Relaxed structures: Fm-3m NiSi2(111) on F-43m BAs(111)B

3 cells of NiSi2(111) on 4 of BAs(111)B, with [11-2] along [10-1]; the film is strained by +2.7% and +2.7% in the plane and −1.5% along its normal. The learned potential PET-MAD placed the film on the substrate, for up to three pairs of terminations. DFT then relaxed up to 6 Å on each side of the interface, with the rest of the substrate held and the rest of the film rigid, and the same atoms of each slab alone.

The interface (32 As, 32 B, 12 Ni and 24 Si atoms), relaxed in r2SCAN+rVV10:
100
Lattice="6.7606 0 0 -3.3803 5.8548 0 0 0 46.08" pbc="T T F"
B 1.694 1.057 6.711
B 0.07 3.866 6.71
B 3.316 3.871 6.712
As -0.113 1.885 6.853
As 3.495 1.893 6.851
As -1.687 4.883 6.912
As 1.692 5.016 6.852
B -0.004 1.949 9.001
B 3.39 1.949 9.002
B 1.693 4.89 9
B -1.687 4.881 9.058
As -0.001 0.005 9.707
As 3.387 0.005 9.706
As -1.688 2.926 9.707
As 1.693 2.931 9.693
B 0 0 11.764
B 3.38 0 11.764
B -1.69 2.927 11.764
B 1.69 2.927 11.764
As 1.69 0.976 12.454
As 5.07 0.976 12.454
As 0 3.903 12.454
As 3.38 3.903 12.454
B 1.69 0.976 14.524
B 5.07 0.976 14.524
B 0 3.903 14.524
B 3.38 3.903 14.524
As 0 1.952 15.214
As 3.38 1.952 15.214
As -1.69 4.879 15.214
As 1.69 4.879 15.214
B 0 1.952 17.284
B 3.38 1.952 17.284
B -1.69 4.879 17.284
B 1.69 4.879 17.284
As 0 0 17.974
As 3.38 0 17.974
As -1.69 2.927 17.974
As 1.69 2.927 17.974
B 0 0 20.044
B 3.38 0 20.044
B -1.69 2.927 20.044
B 1.69 2.927 20.044
As 1.69 0.976 20.734
As 5.07 0.976 20.734
As 0 3.903 20.734
As 3.38 3.903 20.734
B 1.706 0.969 22.814
B 5.073 0.991 22.789
B -0.006 3.896 22.795
B 3.369 3.913 22.812
As 0.013 1.941 23.483
As 3.398 1.965 23.506
As -1.688 4.862 23.504
As 1.658 4.908 23.47
B 0.024 1.938 25.549
B 1.637 4.931 25.522
B 3.405 1.973 25.592
B -1.693 4.85 25.582
As 1.693 2.982 26.17
As 3.365 5.829 26.216
As 3.293 0.048 26.323
As -1.615 2.892 26.333
B 1.946 3.375 28.123
Si 2.935 5.029 28.424
Si 2.638 0.386 28.765
Si -0.99 2.492 28.771
Ni 1.328 2.296 29.537
Ni 4.814 0.535 29.593
Ni -1.93 4.439 29.624
Si 3.613 2.469 30.128
Si 0.34 4.362 30.132
Si 0.268 0.463 30.334
Si 4.789 0.471 31.84
Si 1.391 2.406 31.812
Si -1.979 4.383 31.858
Ni 3.65 2.421 32.547
Ni 0.262 0.455 32.633
Ni 0.282 4.372 32.551
Si 2.531 0.459 33.282
Si -0.863 2.42 33.283
Si 2.521 4.36 33.29
Si 0.262 0.449 34.894
Si 3.643 2.4 34.894
Si 0.262 4.352 34.894
Ni 2.515 0.45 35.602
Ni -0.865 2.402 35.602
Ni 2.515 4.353 35.602
Si 4.77 0.449 36.354
Si 1.389 2.401 36.354
Si -1.991 4.352 36.354
Si 2.512 0.455 37.964
Si -0.868 2.406 37.964
Si 2.512 4.358 37.964
Ni 4.765 0.456 38.633
Ni 1.384 2.408 38.633
Ni -1.996 4.359 38.633
Si 0.259 0.457 39.362
Si 3.639 2.408 39.362
Si 0.259 4.36 39.362

The strained slab of Fm-3m NiSi2(111) alone (12 Ni and 24 Si atoms), relaxed in r2SCAN+rVV10:
36
Lattice="6.7606 0 0 -3.3803 5.8548 0 0 0 24" pbc="T T F"
Si 2.526 0.49 6.748
Si -0.854 2.441 6.748
Si 2.526 4.393 6.748
Ni 4.781 0.492 7.446
Ni 1.401 2.444 7.446
Ni -1.979 4.396 7.446
Si 0.274 0.492 8.105
Si 3.655 2.444 8.105
Si 0.274 4.396 8.105
Si 4.783 0.495 9.72
Si 1.403 2.446 9.72
Si -1.977 4.398 9.72
Ni 0.276 0.495 10.461
Ni 3.656 2.446 10.461
Ni 0.276 4.398 10.461
Si 2.528 0.492 11.203
Si -0.852 2.444 11.203
Si 2.528 4.396 11.203
Si 0.273 0.489 12.798
Si 3.653 2.441 12.798
Si 0.273 4.393 12.798
Ni 2.526 0.491 13.506
Ni -0.855 2.442 13.506
Ni 2.526 4.394 13.506
Si 4.78 0.489 14.258
Si 1.4 2.441 14.258
Si -1.98 4.393 14.258
Si 2.523 0.495 15.868
Si -0.858 2.447 15.868
Si 2.523 4.399 15.868
Ni 4.775 0.497 16.537
Ni 1.395 2.448 16.537
Ni -1.985 4.4 16.537
Si 0.27 0.497 17.267
Si 3.65 2.449 17.267
Si 0.27 4.4 17.267

The interface (32 As, 32 B, 12 Ni and 24 Si atoms), relaxed in r2SCAN+rVV10:
100
Lattice="6.7606 0 0 -3.3803 5.8548 0 0 0 48" pbc="T T F"
As -1.674 2.947 6.753
B 3.572 2.063 8.218
B -0.211 2.083 8.257
B -1.692 4.636 8.298
B 1.7 4.904 8.515
As 3.367 0.016 8.747
As 1.701 2.938 8.749
As 0.039 0.035 8.767
As 5.035 2.926 9.399
B 0.003 0.011 10.964
B 3.381 0.011 10.95
B 1.686 2.923 10.97
B -1.682 2.917 11.303
As 5.068 0.943 11.737
As 1.698 0.974 11.677
As 0.018 3.933 11.733
As 3.363 3.914 11.732
B 1.69 0.976 13.794
B 5.07 0.976 13.794
B 0 3.903 13.794
B 3.38 3.903 13.794
As 0 1.952 14.484
As 3.38 1.952 14.484
As -1.69 4.879 14.484
As 1.69 4.879 14.484
B 0 1.952 16.554
B 3.38 1.952 16.554
B -1.69 4.879 16.554
B 1.69 4.879 16.554
As 0 0 17.244
As 3.38 0 17.244
As -1.69 2.927 17.244
As 1.69 2.927 17.244
B 0 0 19.314
B 3.38 0 19.314
B -1.69 2.927 19.314
B 1.69 2.927 19.314
As 1.69 0.976 20.004
As 5.07 0.976 20.004
As 0 3.903 20.004
As 3.38 3.903 20.004
B 1.69 0.976 22.074
B 5.07 0.976 22.074
B 0 3.903 22.074
B 3.38 3.903 22.074
As 0 1.952 22.764
As 3.38 1.952 22.764
As -1.69 4.879 22.764
As 1.69 4.879 22.764
B 3.38 1.952 24.723
B 0.015 1.949 24.882
B -1.701 4.869 24.882
B 1.686 4.894 24.882
As 3.355 0.051 25.524
As 1.747 2.925 25.524
As 5.038 2.881 25.523
As -0.001 0.001 25.571
B 3.358 0.867 27.431
B 2.451 2.515 27.431
B 4.332 2.475 27.43
B 0 0.001 27.631
As 5.079 0.846 28.497
As 1.573 1.033 28.494
As 3.491 3.977 28.492
Si 4.542 0.048 30.747
Si 1.138 1.879 30.748
Si 4.427 3.909 30.748
Ni -0.01 3.899 31.38
Ni 3.371 1.946 31.551
Ni 3.369 5.85 31.599
Si 5.621 1.948 32.1
Si 2.245 3.896 32.101
Si -1.136 5.854 32.102
Si -0.015 3.896 33.677
Si 3.365 1.942 33.791
Si 3.364 5.846 33.821
Ni 5.622 1.962 34.482
Ni 2.221 3.891 34.482
Ni -1.128 5.837 34.482
Si 1.114 1.936 35.2
Si 4.483 3.896 35.2
Si 1.114 5.85 35.199
Si 5.607 1.925 36.807
Si 2.227 3.876 36.807
Si -1.154 5.828 36.807
Ni 1.099 1.926 37.515
Ni 4.479 3.878 37.515
Ni 1.099 5.829 37.515
Si 3.354 1.925 38.266
Si -0.027 3.876 38.266
Si 3.354 5.828 38.266
Si 1.096 1.931 39.876
Si 4.476 3.882 39.876
Si 1.096 5.834 39.876
Ni 3.349 1.932 40.545
Ni -0.032 3.884 40.545
Ni 3.349 5.835 40.545
Si 5.604 1.932 41.275
Si 2.223 3.884 41.275
Si -1.157 5.836 41.275
